Relaxed structures: Pnnm RuSb2(110) on P-4m2 CdZnTe2(100) [zincblende (110)]

2 cells of RuSb2(110) on 2 of CdZnTe2(100), with [001] along [001]; the film is strained by −0.3% and −1.1% in the plane and +0.4% along its normal. The learned potential PET-MAD placed the film on the substrate, for up to three pairs of terminations. DFT then relaxed up to 6 Å on each side of the interface, with the rest of the substrate held and the rest of the film rigid, and the same atoms of each slab alone.

The strained slab of Pnnm RuSb2(110) alone (20 Ru and 40 Sb atoms), relaxed in r2SCAN+rVV10:
60
Lattice="0 6.3806 0 -8.861 0 0 0 0 34.56" pbc="T T F"
Sb -4.405 0.326 6.726
Sb -4.406 3.517 6.727
Sb -0.34 1.921 7.534
Sb -0.34 5.112 7.534
Ru -2.873 1.921 8.282
Ru -2.873 5.112 8.282
Ru -7.237 0.326 8.35
Ru -7.237 3.517 8.35
Sb -5.364 1.922 9.224
Sb -5.364 5.112 9.225
Sb -2.31 0.327 10.347
Sb -2.31 3.517 10.347
Sb -8.325 0.327 10.74
Sb -8.325 3.517 10.74
Sb -5.27 1.918 12.017
Sb -5.27 5.108 12.017
Ru -3.325 0.328 12.813
Ru -7.757 1.923 12.813
Ru -3.325 3.518 12.813
Ru -7.757 5.114 12.813
Sb -1.383 1.932 13.609
Sb -1.383 5.123 13.609
Sb -7.21 0.313 14.866
Sb -7.21 3.503 14.866
Sb -4.385 0.346 15.232
Sb -4.385 3.536 15.232
Sb -1.354 1.918 16.488
Sb -1.354 5.108 16.488
Ru -8.27 0.328 17.285
Ru -3.841 1.923 17.284
Ru -8.27 3.518 17.285
Ru -3.841 5.114 17.284
Sb -6.327 1.932 18.081
Sb -6.327 5.123 18.081
Sb -3.293 0.313 19.337
Sb -3.293 3.503 19.337
Sb -0.468 0.346 19.703
Sb -0.468 3.536 19.703
Sb -6.298 1.918 20.959
Sb -6.298 5.108 20.959
Ru -4.353 0.328 21.756
Ru -8.785 1.923 21.755
Ru -4.353 3.518 21.756
Ru -8.785 5.114 21.755
Sb -2.411 1.932 22.552
Sb -2.411 5.123 22.552
Sb -8.201 0.331 23.825
Sb -8.201 3.521 23.825
Sb -5.368 0.331 24.225
Sb -5.368 3.521 24.225
Sb -2.312 1.928 25.356
Sb -2.312 5.119 25.356
Ru -0.42 0.333 26.212
Ru -0.42 3.523 26.212
Ru -4.804 1.925 26.284
Ru -4.804 5.115 26.284
Sb -7.324 1.93 26.979
Sb -7.324 5.12 26.979
Sb -3.307 0.33 27.897
Sb -3.307 3.521 27.897

The interface (10 Cd, 20 Ru, 40 Sb, 20 Te and 10 Zn atoms), relaxed in r2SCAN+rVV10:
100
Lattice="0 6.3806 0 -8.861 0 0 0 0 57.6" pbc="T T F"
Te -6.65 4.465 7.162
Te -2.219 4.465 7.162
Cd -4.434 5.92 7.881
Cd -0.004 5.92 7.881
Te -4.434 1.747 9.527
Te -0.003 1.747 9.527
Zn -6.648 3.23 9.468
Zn -2.218 3.23 9.468
Cd -4.431 0 11.731
Cd 0 0 11.731
Te -6.646 4.653 11.731
Te -2.215 4.653 11.731
Te -4.431 1.727 13.946
Te 0 1.727 13.946
Zn -6.646 3.19 13.946
Zn -2.215 3.19 13.946
Cd -4.431 0 16.162
Cd 0 0 16.162
Te -6.646 4.653 16.162
Te -2.215 4.653 16.162
Te -4.431 1.727 18.377
Te 0 1.727 18.377
Zn -6.646 3.19 18.377
Zn -2.215 3.19 18.377
Cd -4.431 0 20.592
Cd 0 0 20.592
Te -6.646 4.653 20.592
Te -2.215 4.653 20.592
Zn -6.681 3.113 22.732
Te -4.391 1.76 22.769
Zn -2.157 3.241 22.846
Te -0.025 1.681 22.874
Te -6.798 4.789 24.777
Cd -4.399 6.152 24.801
Te -2.072 4.683 25.118
Cd -0.026 0.259 25.334
Te -4.389 1.884 26.648
Zn -6.703 3.327 26.883
Zn -2.139 3.15 27.33
Te -8.747 1.757 27.71
Sb -5.711 1.183 29.028
Sb -6.559 4.456 29.347
Sb -2.517 3.001 29.962
Sb -2.46 6.046 30.277
Ru -0.589 1.35 30.876
Ru -5.008 2.844 30.92
Ru -0.439 4.522 30.961
Ru -4.938 6.005 30.956
Sb -7.481 2.852 31.788
Sb -7.473 6.154 31.771
Sb -4.414 1.276 32.953
Sb -4.401 4.422 32.983
Sb -1.575 1.314 33.315
Sb -1.559 4.484 33.33
Sb -7.385 2.882 34.6
Sb -7.385 6.072 34.6
Ru -5.44 1.292 35.397
Ru -1.011 2.888 35.397
Ru -5.44 4.483 35.397
Ru -1.011 6.078 35.397
Sb -3.498 2.897 36.193
Sb -3.498 6.087 36.193
Sb -0.464 1.277 37.45
Sb -0.464 4.467 37.45
Sb -6.5 1.31 37.815
Sb -6.5 4.501 37.815
Sb -3.469 2.882 39.072
Sb -3.469 6.072 39.072
Ru -1.524 1.292 39.868
Ru -5.955 2.888 39.868
Ru -1.524 4.483 39.868
Ru -5.955 6.078 39.868
Sb -8.442 2.897 40.664
Sb -8.442 6.087 40.664
Sb -5.408 1.277 41.921
Sb -5.408 4.467 41.921
Sb -2.583 1.31 42.286
Sb -2.583 4.501 42.286
Sb -8.413 2.882 43.543
Sb -8.413 6.072 43.543
Ru -6.468 1.292 44.34
Ru -2.039 2.888 44.339
Ru -6.468 4.483 44.34
Ru -2.039 6.078 44.339
Sb -4.526 2.897 45.135
Sb -4.526 6.087 45.135
Sb -1.455 1.295 46.408
Sb -1.455 4.485 46.408
Sb -7.483 1.295 46.808
Sb -7.483 4.485 46.808
Sb -4.427 2.893 47.94
Sb -4.427 6.083 47.94
Ru -2.535 1.297 48.795
Ru -2.535 4.487 48.795
Ru -6.919 2.889 48.868
Ru -6.919 6.08 48.868
Sb -0.578 2.895 49.562
Sb -0.578 6.085 49.562
Sb -5.421 1.295 50.48
Sb -5.421 4.485 50.48
